Relaxed point defects in Ga2Hf5N3 (R-3m)

Each is one defect in a periodic cell, named by the atoms that it adds and removes. Nearby atoms may have rearranged, and its site needn't be the most stable one. Unless it was free, the lattice is the bulk crystal's, which may come from another functional.

F in place of one N atom (FGa18Hf45N26), relaxed in PBEsol:
90
Lattice="-3.173 3.6639 16.464 -7.9326 -4.5799 16.464 -1.5865 -0.916 32.928" pbc="T T T"
Hf -3.17 -1.83 6.986
Hf -1.587 0.915 6.989
N -1.586 -0.916 8.242
Ga -3.195 -1.845 11.684
Ga -1.577 0.914 11.691
Hf -4.757 -2.747 13.892
Hf -3.17 -0.012 13.857
N -3.188 1.841 15.146
N -6.346 -3.664 15.163
N -4.759 -0.914 15.163
N -1.586 -0.916 15.179
Hf -1.694 0.979 16.351
Hf -7.92 -4.573 16.484
Hf -3.165 -1.827 16.466
Hf -4.759 0.902 16.485
N -4.76 -2.748 17.757
N -3.148 -0.002 17.754
Hf -3.161 1.823 19.044
Hf -6.341 -3.661 19.057
Hf -1.679 -0.969 19.137
Hf -4.762 -0.926 19.059
Ga -7.94 -4.584 21.239
Ga -4.759 0.923 21.237
Ga -6.317 -1.851 21.269
Ga -3.202 -1.849 21.269
Hf -7.93 -0.917 23.438
Hf -1.588 -0.917 23.439
Hf -6.349 -3.665 23.456
Hf -4.759 -0.912 23.454
Hf -3.174 1.832 23.453
N -7.934 -2.745 24.704
N -4.76 -2.748 24.701
N -6.346 -0.002 24.702
N -3.172 0.001 24.705
Hf -7.934 -4.581 25.956
Hf -6.347 -1.832 25.958
Hf -3.175 -1.833 25.952
Hf -4.761 0.916 25.959
Ga -7.931 -0.893 28.146
Ga -6.357 -3.67 28.156
Ga -4.755 -0.917 28.152
Ga -1.592 -0.919 28.151
Ga -3.17 1.841 28.155
Hf -9.505 -1.825 30.322
Hf -6.356 -1.825 30.321
Hf -4.768 0.925 30.321
Hf -7.931 -4.579 30.358
Hf -3.17 -1.83 30.35
N -7.932 -2.746 31.641
N -4.744 -2.739 31.61
N -6.344 -0.001 31.627
N -3.173 -0.018 31.61
Hf -6.239 -3.602 32.816
Hf -3.172 1.708 32.815
Hf -7.932 -0.926 32.931
Hf -4.772 -0.908 32.949
F -7.932 -4.579 34.115
N -9.505 -1.854 34.218
N -6.36 -1.853 34.217
N -3.173 -1.832 34.227
N -4.749 0.938 34.218
Hf -4.775 -2.757 35.509
Hf -6.356 0.003 35.523
Hf -3.175 0.015 35.508
Hf -7.934 -2.646 35.602
Ga -9.522 -3.664 37.721
Ga -6.344 -3.663 37.721
Ga -7.935 -0.881 37.733
Ga -4.753 -0.919 37.701
Hf -7.932 -2.746 39.902
Hf -6.343 -0.002 39.918
N -7.935 -4.581 41.158
N -9.518 -1.834 41.168
N -6.348 -1.831 41.166
N -4.758 0.917 41.169
Hf -9.518 -3.665 42.418
Hf -6.348 -3.665 42.406
Hf -7.933 -0.917 42.422
Hf -4.76 -0.917 42.423
Ga -7.912 -2.759 44.61
Ga -6.345 0.005 44.616
Hf -9.506 -3.655 46.786
Hf -7.931 -0.928 46.785
N -9.517 -1.832 48.105
Hf -7.941 -2.743 49.395
N -9.532 -3.641 50.682
N -7.958 -0.918 50.681
Hf -9.431 -1.884 52.066
Ga -11.107 -2.751 54.185
Hf -11.106 -2.747 58.882
